Relaxed surfaces of SiFeCo2 (Fm-3m)

Miller indices refer to the conventional cell with roughly a = 5.6 Å. A slab's termination, or an adsorbate's site, needn't be the most stable one. Unless it was free, the lattice is the bulk crystal's, which may come from another functional.

A (110) slab (10 Co, 5 Fe and 5 Si atoms, net moment 26.4 μB), relaxed in RPBE:
20
Lattice="4.0116 0 0 0 5.6733 0 0 0 22.1632" pbc="T T F"
Fe 0 2.837 7.024
Si 0 0 7.056
Co 2.006 1.374 7.181
Co 2.006 4.299 7.181
Si 2.006 2.837 9.038
Fe 2.006 0 9.095
Co 0 1.427 9.096
Co 0 4.246 9.096
Si 0 0 11.082
Co 2.006 1.44 11.082
Fe 0 2.837 11.082
Co 2.006 4.233 11.082
Fe 2.006 0 13.068
Co 0 1.427 13.067
Si 2.006 2.837 13.125
Co 0 4.246 13.067
Co 2.006 1.374 14.983
Co 2.006 4.299 14.983
Si 0 0 15.107
Fe 0 2.837 15.139

A (110) slab with C added as an adsorbate (1 C, 20 Co, 10 Fe and 10 Si atoms, net moment 50.8 μB), relaxed in RPBE with the first 24 atoms held:
41
Lattice="4.0116 5.6733 0 -4.0116 5.6733 0 0 0 22.1632" pbc="T T F"
Si 0 0 5.806
Fe 0 2.837 5.774
Si 0 5.673 5.806
Fe 0 8.51 5.774
Co -2.006 4.299 5.931
Co 2.006 4.299 5.931
Co -2.006 7.048 5.931
Co 2.006 7.048 5.931
Co 0 1.427 7.846
Si -2.006 2.837 7.788
Si 2.006 2.837 7.788
Co 0 4.246 7.846
Fe -2.006 5.673 7.845
Fe 2.006 5.673 7.845
Co 0 7.101 7.846
Co 0 9.919 7.846
Si 0 0 9.832
Fe 0 2.837 9.832
Co -2.006 4.233 9.832
Co 2.006 4.233 9.832
Si 0 5.673 9.832
Co -2.006 7.114 9.832
Co 2.006 7.114 9.832
Fe 0 8.51 9.832
Co 0.036 1.439 11.838
Si -2.006 2.837 11.847
Co 0.036 4.234 11.838
Fe -2.006 5.623 11.799
Fe 2.006 5.723 11.799
Co -0.036 7.112 11.838
Co -0.036 9.907 11.838
Si 2.006 2.837 11.878
Co -2.006 4.194 13.712
Co 2.006 7.152 13.712
Si 0 0 13.845
Co 2.006 4.497 13.791
Si 0 5.673 13.845
Co -2.006 6.85 13.791
Fe 0.074 2.837 13.977
Fe -0.074 8.51 13.977
C 2.006 2.836 14.492

A (110) slab with O added as an adsorbate (20 Co, 10 Fe, 1 O and 10 Si atoms, net moment 52.6 μB), relaxed in RPBE with the first 24 atoms held:
41
Lattice="4.0116 5.6733 0 -4.0116 5.6733 0 0 0 22.1632" pbc="T T F"
Si 0 0 5.806
Fe 0 2.837 5.774
Si 0 5.673 5.806
Fe 0 8.51 5.774
Co -2.006 4.299 5.931
Co 2.006 4.299 5.931
Co -2.006 7.048 5.931
Co 2.006 7.048 5.931
Co 0 1.427 7.846
Si -2.006 2.837 7.788
Si 2.006 2.837 7.788
Co 0 4.246 7.846
Fe -2.006 5.673 7.845
Fe 2.006 5.673 7.845
Co 0 7.101 7.846
Co 0 9.919 7.846
Si 0 0 9.832
Fe 0 2.837 9.832
Co -2.006 4.233 9.832
Co 2.006 4.233 9.832
Si 0 5.673 9.832
Co -2.006 7.114 9.832
Co 2.006 7.114 9.832
Fe 0 8.51 9.832
Co 0 1.414 11.831
Si 1.996 2.829 11.846
Co -0.001 4.231 11.82
Fe -2.01 5.689 11.815
Fe 2.01 5.687 11.833
Co 0.01 7.105 11.821
Co 0 9.918 11.805
Si -2 2.83 11.865
Co -1.992 4.306 13.702
Co 2.002 4.255 13.691
Co -1.915 7.074 13.721
Si 0.011 5.643 13.843
Co 1.956 7.076 13.768
Fe 0.008 8.551 13.895
Si 0.019 11.223 13.918
Fe -0.005 2.877 13.969
O -0.366 1.208 14.949

A (110) slab with O added as an adsorbate (20 Co, 10 Fe, 1 O and 10 Si atoms, net moment 52.9 μB), relaxed in RPBE with the first 24 atoms held:
41
Lattice="4.0116 5.6733 0 -4.0116 5.6733 0 0 0 22.1632" pbc="T T F"
Si 0 0 5.806
Fe 0 2.837 5.774
Si 0 5.673 5.806
Fe 0 8.51 5.774
Co -2.006 4.299 5.931
Co 2.006 4.299 5.931
Co -2.006 7.048 5.931
Co 2.006 7.048 5.931
Co 0 1.427 7.846
Si -2.006 2.837 7.788
Si 2.006 2.837 7.788
Co 0 4.246 7.846
Fe -2.006 5.673 7.845
Fe 2.006 5.673 7.845
Co 0 7.101 7.846
Co 0 9.919 7.846
Si 0 0 9.832
Fe 0 2.837 9.832
Co -2.006 4.233 9.832
Co 2.006 4.233 9.832
Si 0 5.673 9.832
Co -2.006 7.114 9.832
Co 2.006 7.114 9.832
Fe 0 8.51 9.832
Co 0.017 1.445 11.836
Si 2.004 2.837 11.828
Co 0.017 4.228 11.836
Fe -2.007 5.649 11.813
Fe 2.005 5.698 11.813
Co -0.02 7.119 11.837
Co -0.02 9.9 11.837
Si -2.005 2.837 11.855
Co -2.015 4.232 13.717
Co 1.996 7.115 13.717
Co 1.997 4.437 13.775
Si -0.009 5.672 13.823
Si 4.002 5.674 13.823
Co -2.014 6.909 13.775
Fe 0.065 2.837 14.014
Fe -0.081 8.51 14.014
O 1.991 2.837 14.853

A (110) slab (20 Co, 10 Fe and 10 Si atoms, net moment 53 μB), relaxed in RPBE with the first 24 atoms held:
40
Lattice="4.0116 5.6733 0 -4.0116 5.6733 0 0 0 22.1632" pbc="T T F"
Si 0 0 5.806
Fe 0 2.837 5.774
Si 0 5.673 5.806
Fe 0 8.51 5.774
Co -2.006 4.299 5.931
Co 2.006 4.299 5.931
Co -2.006 7.048 5.931
Co 2.006 7.048 5.931
Co 0 1.427 7.846
Si -2.006 2.837 7.788
Si 2.006 2.837 7.788
Co 0 4.246 7.846
Fe -2.006 5.673 7.845
Fe 2.006 5.673 7.845
Co 0 7.101 7.846
Co 0 9.919 7.846
Si 0 0 9.832
Fe 0 2.837 9.832
Co -2.006 4.233 9.832
Co 2.006 4.233 9.832
Si 0 5.673 9.832
Co -2.006 7.114 9.832
Co 2.006 7.114 9.832
Fe 0 8.51 9.832
Co -0.001 1.428 11.817
Co -0.001 4.244 11.817
Fe -2.006 5.675 11.816
Fe 2.005 5.674 11.816
Co -0.001 7.102 11.817
Co -0.001 9.92 11.815
Si -2.006 2.836 11.875
Si 2.005 2.836 11.875
Co -2.005 4.299 13.73
Co 2.004 4.298 13.731
Co -2.007 7.047 13.735
Co 2.006 7.046 13.734
Fe -0.002 2.833 13.887
Si -0.001 5.672 13.855
Fe -0.001 8.512 13.888
Si -0.001 11.342 13.854
